Relaxed point defects in Mg3Zr2Sc6Te14Se2 (R3m)

Each is one defect in a periodic cell, named by the atoms that it adds and removes. Nearby atoms may have rearranged, and its site needn't be the most stable one. Unless it was free, the lattice is the bulk crystal's, which may come from another functional.

One interstitial Cu atom (CuMg3Sc6Se2Te14Zr2), relaxed in r2SCAN+rVV10 with the lattice free:
28
Lattice="4.1961 7.2678 0 4.1961 -7.2678 0 0 19.3807 -13.621" pbc="T T T"
Sc 4.24 19.455 -13.596
Sc 2.232 22.933 -13.596
Sc 6.248 22.933 -13.596
Te 4.24 16.928 -12.138
Te 2.148 13.291 -11.895
Te 0.044 16.935 -11.895
Te 2.137 20.559 -11.895
Cu 4.24 12.083 -10.936
Zr 4.24 21.774 -10.362
Mg 4.24 16.928 -9.433
Te 4.24 4.948 -8.478
Te 2.257 8.383 -8.478
Te 6.223 8.383 -8.478
Te 4.24 12.083 -8.365
Sc 2.17 6.043 -6.769
Sc 6.31 6.043 -6.769
Sc 4.24 9.628 -6.769
Se 4.24 7.238 -5.409
Te 2.073 3.644 -5.078
Te 0.044 7.158 -5.078
Te 2.211 10.912 -5.078
Mg 4.24 2.393 -3.914
Zr 4.24 -2.452 -3.315
Mg 4.24 7.238 -2.884
Te 4.24 -4.82 -1.637
Te 2.19 -1.269 -1.637
Te 6.29 -1.269 -1.637
Se 4.24 2.393 -1.384
